Relaxed point defects in InSb3Ga3As (R3m)

Each is one defect in a periodic cell, named by the atoms that it adds and removes. Nearby atoms may have rearranged, and its site needn't be the most stable one. Unless it was free, the lattice is the bulk crystal's, which may come from another functional.

Sb in place of one Ga atom (As16Ga47In16Sb49, charge +2), relaxed in r2SCAN+rVV10:
128
Lattice="-17.2483 0 0 -8.6241 -14.9374 0 -8.6241 4.9791 14.0852" pbc="T T T"
In -25.871 -14.928 0.013
In -19.414 -11.198 0.014
In -15.08 -11.197 0.014
In -10.776 -11.193 0.01
In -6.47 -11.192 0.011
In -12.925 -7.454 0.015
In -4.319 -7.455 0.014
In -17.246 -7.45 0.017
In -19.405 -3.726 0.011
In -15.087 -3.726 0.011
In -12.935 0.004 0.011
In -8.623 0 0.008
In -4.31 0.005 0.01
Sb -23.715 -11.214 2.838
Sb -19.404 -11.205 2.841
Sb -15.093 -11.205 2.84
Sb -10.784 -11.214 2.837
Sb -21.557 -7.477 2.844
Sb -17.249 -7.473 2.843
Sb -12.941 -7.476 2.845
Sb -8.625 -7.499 2.804
Sb -19.403 -3.742 2.838
Sb -15.095 -3.742 2.838
Sb -10.798 -3.732 2.806
Sb -6.451 -3.732 2.803
Sb -17.249 -0.008 2.844
Sb -12.936 -0.003 2.838
Sb -8.625 0.009 2.839
Sb -4.315 -0.003 2.837
Ga -23.737 -6.221 3.634
Ga -10.759 -6.222 3.636
Ga -8.624 -2.515 3.623
Ga -25.874 -9.979 3.711
Ga -21.567 -9.97 3.722
Ga -17.249 -9.963 3.727
Ga -12.931 -9.969 3.722
Ga -19.404 -6.225 3.725
Ga -15.094 -6.225 3.726
Ga -21.554 -2.493 3.707
Ga -17.249 -2.498 3.728
Ga -12.944 -2.493 3.709
Ga -19.404 1.234 3.728
Ga -15.094 1.234 3.73
Ga -10.787 1.241 3.722
Ga -6.462 1.24 3.723
Sb -23.578 -6.315 6.295
Sb -10.918 -6.317 6.298
Sb -21.545 -2.482 6.348
Sb -12.951 -2.483 6.35
Sb -8.623 -2.299 6.279
Sb -25.873 -9.991 6.353
Sb -21.557 -9.957 6.367
Sb -17.249 -9.954 6.371
Sb -12.939 -9.957 6.367
Sb -19.397 -6.225 6.368
Sb -15.1 -6.226 6.369
Sb -17.249 -2.49 6.369
Sb -19.405 1.24 6.368
Sb -15.093 1.239 6.37
Sb -10.785 1.264 6.366
Sb -6.464 1.264 6.366
Ga -28.009 -8.789 7.287
Ga -23.735 -8.788 7.285
Ga -19.405 -8.713 7.26
Ga -15.093 -8.714 7.261
Sb -25.872 -4.961 7.26
Ga -17.249 -4.971 7.26
Ga -21.513 -4.943 7.274
Ga -12.985 -4.943 7.277
Ga -23.651 -1.215 7.275
Ga -19.394 -1.245 7.256
Ga -15.102 -1.245 7.256
Ga -10.844 -1.215 7.274
Ga -21.546 2.487 7.261
Ga -17.249 2.462 7.258
Ga -12.951 2.486 7.261
Ga -8.624 2.493 7.259
Sb -28.048 -8.739 9.911
Sb -23.699 -8.738 9.91
Sb -19.402 -8.717 9.895
Sb -15.096 -8.717 9.896
Sb -21.545 -4.99 9.902
Sb -17.25 -4.981 9.896
Sb -12.955 -4.99 9.904
Sb -23.717 -1.229 9.901
Sb -19.404 -1.249 9.891
Sb -15.094 -1.249 9.891
Sb -10.779 -1.228 9.902
Sb -21.563 2.483 9.896
Sb -17.249 2.479 9.893
Sb -12.935 2.484 9.896
Sb -8.625 2.493 9.894
Sb -25.873 -4.992 10.091
Ga -25.874 -7.565 10.788
Ga -30.195 -7.479 10.78
Ga -21.551 -7.479 10.78
Ga -17.249 -7.468 10.775
Ga -28.098 -3.698 10.792
Ga -23.648 -3.698 10.791
Ga -19.394 -3.731 10.776
Ga -15.106 -3.731 10.777
Ga -25.873 0.011 10.78
Ga -21.547 -0.003 10.775
Ga -17.249 -0.01 10.763
Ga -12.951 -0.002 10.774
Ga -23.713 3.729 10.776
Ga -19.403 3.702 10.78
Ga -15.095 3.703 10.78
Ga -10.784 3.73 10.776
As -30.185 -7.463 13.22
As -25.871 -7.457 13.23
As -21.557 -7.462 13.22
As -17.247 -7.459 13.218
As -28.028 -3.724 13.232
As -23.712 -3.723 13.232
As -19.406 -3.727 13.218
As -15.087 -3.726 13.218
As -25.87 0.01 13.22
As -21.56 0.006 13.217
As -17.246 0.005 13.206
As -12.932 0.005 13.216
As -23.714 3.741 13.219
As -19.402 3.741 13.221
As -15.091 3.742 13.221
As -10.779 3.741 13.219
In -17.247 -2.482 14.067
In -19.4 1.247 14.068
In -15.092 1.248 14.066

One interstitial In atom (As16Ga48In17Sb48, charge +3), loosely relaxed in r2SCAN+rVV10:
129
Lattice="-17.2483 0 0 -8.6241 -14.9374 0 -8.6241 4.9791 14.0852" pbc="T T T"
In -12.936 -14.928 0.019
In -15.07 -11.18 0.009
In -10.797 -11.179 0.011
In -12.935 -7.461 0.018
In -17.223 -7.45 0.006
In -8.648 -7.444 0.008
In -4.312 -7.436 0.02
In -15.091 -3.751 0.004
In -19.405 -3.723 0.017
In -10.786 -3.746 0.008
In -6.469 -3.719 0.019
In -8.61 0.006 0.022
In -0.015 0.001 0.021
In -21.546 -12.456 1.784
Sb -15.041 -11.219 2.834
Sb -10.792 -11.216 2.835
Sb -12.936 -7.475 2.836
Sb -21.564 -7.449 2.839
Sb -17.245 -7.447 2.829
Sb -8.624 -7.444 2.833
Sb -15.122 -3.758 2.829
Sb -10.752 -3.77 2.832
Sb -19.408 -3.745 2.839
Sb -6.466 -3.73 2.841
Sb -17.281 -0.021 2.843
Sb -8.613 -0.012 2.842
Sb -4.318 -0.004 2.841
Sb -23.835 -11.146 2.882
Sb -19.26 -11.119 2.904
Sb -12.954 -0.176 2.893
Ga -12.921 -9.953 3.735
Ga -23.717 -6.209 3.738
Ga -19.404 -6.224 3.74
Ga -15.087 -6.235 3.732
Ga -10.789 -6.242 3.738
Ga -21.559 -2.49 3.731
Ga -17.264 -2.503 3.74
Ga -8.621 -2.496 3.739
Ga -19.42 1.24 3.739
Ga -6.464 1.238 3.741
Ga -26.026 -9.867 3.796
Ga -21.551 -9.91 3.771
Ga -17.066 -9.875 3.795
Ga -12.933 -2.695 3.793
Ga -15.144 1.204 3.769
Ga -10.747 1.22 3.768
Sb -25.872 -9.954 6.403
Sb -21.562 -9.961 6.401
Sb -17.24 -9.957 6.408
Sb -12.934 -9.964 6.37
Sb -23.71 -6.221 6.372
Sb -19.406 -6.222 6.372
Sb -15.096 -6.224 6.369
Sb -10.772 -6.22 6.372
Sb -21.56 -2.489 6.369
Sb -17.256 -2.492 6.372
Sb -12.94 -2.492 6.407
Sb -8.62 -2.491 6.372
Sb -19.404 1.241 6.371
Sb -15.093 1.248 6.401
Sb -10.779 1.242 6.397
Sb -6.463 1.239 6.373
Ga -28.042 -8.703 7.246
Ga -23.714 -8.695 7.268
Ga -19.406 -8.699 7.254
Ga -15.081 -8.707 7.254
Ga -25.867 -4.975 7.252
Ga -21.56 -4.97 7.258
Ga -17.251 -4.977 7.252
Ga -12.938 -4.994 7.252
Ga -23.714 -1.245 7.256
Ga -19.41 -1.242 7.258
Ga -15.111 -1.245 7.258
Ga -10.769 -1.25 7.26
Ga -21.558 2.49 7.252
Ga -17.26 2.489 7.261
Ga -12.935 2.49 7.277
Ga -8.612 2.484 7.257
Sb -27.999 -8.725 9.876
Sb -23.705 -8.713 9.9
Sb -19.404 -8.721 9.887
Sb -15.109 -8.726 9.887
Sb -25.864 -4.976 9.886
Sb -21.557 -4.981 9.891
Sb -17.254 -4.976 9.886
Sb -12.935 -4.955 9.889
Sb -23.713 -1.249 9.888
Sb -19.404 -1.246 9.891
Sb -15.094 -1.237 9.891
Sb -10.778 -1.237 9.892
Sb -21.558 2.482 9.887
Sb -17.244 2.489 9.895
Sb -12.938 2.489 9.905
Sb -8.63 2.482 9.888
Ga -30.178 -7.473 10.624
Ga -25.858 -7.455 10.764
Ga -21.552 -7.46 10.779
Ga -17.261 -7.457 10.757
Ga -28.014 -3.722 10.757
Ga -23.71 -3.729 10.772
Ga -19.41 -3.727 10.773
Ga -15.108 -3.722 10.758
Ga -25.865 0 10.776
Ga -21.562 -0.001 10.773
Ga -17.256 0.005 10.778
Ga -12.938 0.004 10.78
Ga -23.719 3.721 10.753
Ga -19.406 3.727 10.762
Ga -15.094 3.741 10.781
Ga -10.78 3.736 10.78
As -30.193 -7.462 13.123
As -25.833 -7.476 13.207
As -21.557 -7.466 13.219
As -17.29 -7.482 13.2
As -28.025 -3.674 13.199
As -23.707 -3.724 13.212
As -19.408 -3.723 13.213
As -15.096 -3.672 13.201
As -25.877 0.01 13.215
As -21.56 0 13.212
As -17.245 0.017 13.218
As -12.938 0.019 13.219
As -23.759 3.712 13.195
As -19.366 3.72 13.204
As -15.089 3.744 13.221
As -10.785 3.741 13.22
In -15.199 -6.15 14.016
In -27.928 -6.147 14.027
In -21.569 4.865 14.016

Ga in place of one Sb atom (As16Ga49In16Sb47, charge -2), relaxed in r2SCAN+rVV10:
128
Lattice="-17.2483 0 0 -8.6241 -14.9374 0 -8.6241 4.9791 14.0852" pbc="T T T"
In -19.418 -11.203 0.008
In -15.083 -11.204 0.009
In -10.749 -11.213 0.025
In -6.506 -11.212 0.027
In -12.931 -7.463 0.006
In -8.626 -7.467 0.002
In -4.32 -7.463 0.007
In -17.25 -7.449 0.008
In -15.082 -3.698 0.021
In -10.781 -3.729 0.002
In -6.47 -3.731 0.002
In -2.169 -3.698 0.021
In -12.962 -0.017 0.022
In -8.626 0 0.006
In -4.292 -0.02 0.023
In -17.251 -0.002 0.279
Sb -19.41 -11.207 2.836
Sb -15.094 -11.208 2.837
Sb -21.563 -7.475 2.836
Sb -17.25 -7.467 2.836
Sb -12.937 -7.473 2.834
Sb -8.625 -7.488 2.832
Sb -19.373 -3.72 2.849
Sb -15.125 -3.72 2.848
Sb -10.783 -3.74 2.833
Sb -6.467 -3.74 2.832
Sb -8.627 -0.005 2.834
Sb -23.714 -11.253 2.855
Sb -10.792 -11.252 2.853
Ga -17.254 0.004 2.87
Sb -12.964 0.021 2.85
Sb -4.291 0.017 2.85
Ga -17.248 -2.287 3.618
Ga -19.237 1.13 3.633
Ga -15.27 1.129 3.637
Ga -25.878 -9.993 3.694
Ga -21.585 -9.97 3.706
Ga -17.252 -9.962 3.714
Ga -12.921 -9.968 3.706
Ga -23.724 -6.234 3.711
Ga -19.414 -6.209 3.704
Ga -15.087 -6.208 3.705
Ga -10.777 -6.232 3.711
Ga -21.549 -2.489 3.695
Ga -12.95 -2.484 3.692
Ga -8.626 -2.5 3.712
Ga -10.794 1.227 3.707
Ga -6.461 1.225 3.708
Sb -25.874 -9.966 6.35
Sb -17.247 -2.491 6.29
Sb -12.946 -2.479 6.348
Sb -19.413 1.255 6.302
Sb -15.085 1.254 6.305
Sb -21.56 -9.961 6.358
Sb -17.248 -9.956 6.364
Sb -12.938 -9.96 6.358
Sb -23.716 -6.224 6.36
Sb -19.399 -6.216 6.356
Sb -15.097 -6.215 6.357
Sb -10.782 -6.222 6.36
Sb -21.549 -2.482 6.35
Sb -8.624 -2.487 6.361
Sb -6.465 1.249 6.359
Sb -10.784 1.25 6.359
Ga -28.027 -8.72 7.238
Ga -23.722 -8.722 7.238
Ga -19.411 -8.708 7.244
Ga -15.088 -8.707 7.245
Ga -25.874 -4.981 7.24
Ga -21.558 -4.974 7.238
Ga -12.941 -4.97 7.237
Ga -17.249 -4.946 7.241
Ga -23.709 -1.248 7.238
Ga -19.376 -1.228 7.213
Ga -15.121 -1.229 7.215
Ga -10.789 -1.246 7.238
Ga -21.54 2.477 7.243
Ga -17.251 2.46 7.216
Ga -12.959 2.477 7.244
Ga -8.625 2.483 7.247
Sb -28.031 -8.712 9.885
Sb -23.716 -8.713 9.884
Sb -19.4 -8.714 9.888
Sb -15.098 -8.713 9.889
Sb -25.873 -4.978 9.886
Sb -21.559 -4.98 9.884
Sb -17.248 -4.98 9.882
Sb -12.938 -4.978 9.884
Sb -23.715 -1.242 9.884
Sb -19.403 -1.246 9.862
Sb -15.094 -1.246 9.864
Sb -10.78 -1.241 9.884
Sb -21.561 2.493 9.884
Sb -17.249 2.489 9.864
Sb -12.936 2.492 9.885
Sb -8.625 2.495 9.89
Ga -30.191 -7.472 10.776
Ga -25.874 -7.474 10.765
Ga -21.557 -7.474 10.776
Ga -17.25 -7.462 10.789
Ga -28.033 -3.734 10.766
Ga -23.714 -3.735 10.766
Ga -19.401 -3.731 10.764
Ga -15.098 -3.731 10.765
Ga -25.873 0.002 10.775
Ga -21.552 -0.002 10.761
Ga -17.25 -0.004 10.752
Ga -12.946 -0.002 10.762
Ga -23.712 3.73 10.787
Ga -19.402 3.727 10.763
Ga -15.099 3.726 10.763
Ga -10.787 3.73 10.787
As -30.199 -7.47 13.222
As -25.875 -7.462 13.213
As -21.551 -7.472 13.222
As -17.25 -7.521 13.221
As -28.029 -3.728 13.214
As -23.718 -3.73 13.214
As -19.406 -3.739 13.211
As -15.093 -3.739 13.212
As -25.873 0.022 13.221
As -21.563 0.005 13.207
As -17.25 0.003 13.201
As -12.935 0.004 13.208
As -19.41 3.743 13.209
As -15.092 3.741 13.209
As -23.758 3.764 13.219
As -10.743 3.763 13.219

Ga in place of one As atom (As15Ga49In16Sb48, charge -2), relaxed in r2SCAN+rVV10:
128
Lattice="-17.2483 0 0 -8.6241 -14.9374 0 -8.6241 4.9791 14.0852" pbc="T T T"
In -21.559 -14.916 0.005
In -12.95 -14.919 0.005
In -8.625 -14.926 0.011
In -19.404 -11.19 0.004
In -15.097 -11.198 0.005
In -10.789 -11.191 0.004
In -6.457 -11.182 0.004
In -17.244 -7.463 0.004
In -19.396 -3.729 0.006
In -15.097 -3.738 0.006
Sb -23.723 -11.199 2.838
Sb -19.408 -11.202 2.836
Sb -15.091 -11.208 2.836
Sb -10.772 -11.202 2.84
Sb -21.568 -7.46 2.826
Sb -17.246 -7.469 2.835
Sb -12.925 -7.465 2.828
Sb -8.622 -7.491 2.798
Sb -19.404 -3.728 2.842
Sb -15.09 -3.731 2.841
Sb -10.802 -3.718 2.806
Sb -6.447 -3.717 2.81
Sb -17.249 0.001 2.843
Sb -12.945 -0.003 2.842
Sb -8.628 -0.009 2.829
Sb -4.307 -0.005 2.841
Ga -17.248 -9.963 3.717
Ga -12.932 -9.956 3.717
Ga -25.873 -9.935 3.736
Ga -21.567 -9.95 3.716
Ga -23.743 -6.209 3.699
Ga -19.41 -6.226 3.716
Ga -15.083 -6.229 3.717
Ga -10.752 -6.211 3.696
Ga -21.575 -2.501 3.738
Ga -17.248 -2.496 3.733
Ga -12.922 -2.501 3.736
Ga -8.626 -2.519 3.702
Ga -19.409 1.247 3.734
Ga -15.093 1.25 3.734
Ga -10.782 1.236 3.715
Ga -6.473 1.232 3.716
Sb -23.716 -6.221 6.348
Sb -10.777 -6.223 6.346
Sb -25.873 -9.955 6.367
Sb -21.562 -9.953 6.365
Sb -17.248 -9.955 6.365
Sb -12.934 -9.96 6.365
Sb -19.4 -6.215 6.365
Sb -15.09 -6.219 6.366
Sb -21.564 -2.488 6.368
Sb -17.246 -2.478 6.377
Sb -12.931 -2.486 6.366
Sb -8.625 -2.49 6.35
Sb -19.396 1.245 6.378
Sb -15.102 1.248 6.378
Sb -6.467 1.247 6.365
Sb -10.786 1.251 6.365
Ga -28.026 -8.708 7.248
Ga -19.408 -8.709 7.248
Ga -15.089 -8.713 7.249
Ga -25.873 -4.981 7.242
Ga -21.568 -4.981 7.248
Ga -12.925 -4.98 7.246
Ga -23.723 -1.251 7.247
Ga -10.776 -1.247 7.247
Ga -8.627 2.487 7.248
Ga -23.722 -8.706 7.25
Ga -17.245 -4.972 7.261
Ga -19.422 -1.255 7.263
Ga -15.074 -1.252 7.263
Ga -21.556 2.484 7.261
Ga -17.251 2.513 7.275
Ga -12.946 2.491 7.26
Sb -28.029 -8.721 9.89
Sb -23.719 -8.721 9.892
Sb -19.404 -8.708 9.893
Sb -15.092 -8.712 9.893
Sb -25.873 -4.981 9.886
Sb -21.559 -4.98 9.888
Sb -17.244 -4.963 9.904
Sb -12.935 -4.977 9.887
Sb -23.716 -1.246 9.887
Sb -19.394 -1.238 9.88
Sb -15.103 -1.229 9.881
Sb -10.783 -1.241 9.887
Sb -21.555 2.483 9.905
Sb -17.253 2.459 9.894
Sb -12.947 2.492 9.904
Sb -8.627 2.491 9.892
Ga -30.178 -7.468 10.769
Ga -25.875 -7.472 10.77
Ga -21.571 -7.47 10.771
Ga -17.248 -7.459 10.775
Ga -28.027 -3.735 10.769
Ga -23.718 -3.739 10.77
Ga -19.415 -3.722 10.786
Ga -15.078 -3.714 10.785
Ga -25.874 -0.009 10.769
Ga -21.554 -0.022 10.786
Ga -17.252 -0.017 10.845
Ga -12.945 -0.011 10.786
Ga -23.713 3.729 10.775
Ga -19.39 3.726 10.792
Ga -15.12 3.727 10.793
Ga -10.788 3.733 10.774
As -30.184 -7.454 13.216
As -25.876 -7.467 13.219
As -21.562 -7.458 13.218
As -17.245 -7.457 13.223
As -28.029 -3.721 13.217
As -23.711 -3.728 13.218
As -19.389 -3.745 13.229
As -15.096 -3.737 13.228
As -25.872 0.007 13.214
As -21.583 0.021 13.228
Ga -17.249 0.024 13.208
As -12.913 0.034 13.229
As -23.72 3.743 13.223
As -19.435 3.743 13.237
As -15.074 3.745 13.237
As -10.781 3.749 13.223
In -17.243 -2.374 14.033
In -19.329 1.199 14.038
In -15.173 1.202 14.042
In -21.537 -2.476 14.073
In -12.95 -2.461 14.072
In -17.257 4.963 14.075
